Crystal record: AgGaP2SeS5 (P1)

This crystal was derived from AgGaP2S6 (C2; itself a constructed crystal) by replacing 16.7% of the S by Se in an ordered pattern.

HSE06+D3: hybrid DFT (VASP), gave the structure
r2SCAN+D3(BJ): meta-GGA DFT (VASP), relaxed for itself
MACE-MPA-0+D3(BJ): machine-learned potential, relaxed for itself

Computing times, on virtual CPUs of a shared Intel Xeon server
Method | k-points | One run
HSE06+D3 (VASP) | 2×2×2 | 8.8 min on 2 CPUs
r2SCAN+D3(BJ) (VASP) | 5×5×4 | 3.9 min on 2 CPUs
MACE-MPA-0+D3(BJ) | n/a | under 1 s on 1 CPU
One run is the wall time to compute the 10-atom cell from scratch, at fixed geometry with those k-points, plus any analysis of its bands, orbitals and charges, which differs between methods. Semilocal runs correct the energies, forces and stresses of HSE06+D3 (VASP) for a coarse k-mesh, and a single run's time leaves them out.

The formation energy's elemental references include orthorhombic P and the S8 molecule. Optical values are for the mean permittivity over polarisations, from direct transitions, broadened by 0.1 eV or more, and lack excitons, local fields and phonons. They have a k-mesh of their own (8×8×6), which can leave them a few per cent off. For HSE06+D3 they come from its own bands, often on a coarser mesh. The onset of absorption is not the band gap. In tests on known crystals, it was typically 23% too low in PBEsol and 8% too low in r2SCAN, but 9% too high with the hybrid HSE06. HSE06+D3 (VASP): In tests on layered crystals, this functional mostly had a layer's own lattice within 1%, but put the layers 2 to 3% too far apart. The HSE06+D3 k-mesh is coarse, which can put its gap about 0.1 eV off.

data_AgGaP2SeS5
_symmetry_space_group_name_H-M 'P1'
_symmetry_Int_Tables_number 1
_cell_length_a 6.053
_cell_length_b 6.106
_cell_length_c 6.907
_cell_angle_alpha 81.65
_cell_angle_beta 73.63
_cell_angle_gamma 60.53
loop_
_atom_site_label
_atom_site_fract_x
_atom_site_fract_y
_atom_site_fract_z
P1 0.3787 0.3472 0.8309
P2 0.2781 0.3356 0.1634
Se1 0.7345 0.9927 0.7369
S1 0.2955 0.9969 0.2458
S2 0.9138 0.629 0.2461
S3 0.4378 0.6497 0.7558
S4 0.5504 0.3806 0.244
S5 0.0691 0.3721 0.7545
Ga1 0.6663 0.6696 0.9949
Ag1 0.9867 0.0046 0.0276

Band gap (eV): HSE06+D3 gives 2.07, r2SCAN+D3(BJ) gives 1.31
Formation energy (eV/atom): r2SCAN+D3(BJ) gives −0.434, MACE-MPA-0+D3(BJ) gives −0.377
Volume per atom (Å³): HSE06+D3 gives 21.32, r2SCAN+D3(BJ) gives 20.80, MACE-MPA-0+D3(BJ) gives 20.64
Onset of strong absorption (10 per μm), in eV: HSE06+D3 gives 3.67, r2SCAN+D3(BJ) gives 2.92

In HSE06+D3 the gap is indirect; the conduction edge is mainly Ga s and S p.

At 0 K, MACE-MPA-0+D3(BJ) finds no imaginary vibration in a supercell of 80 atoms.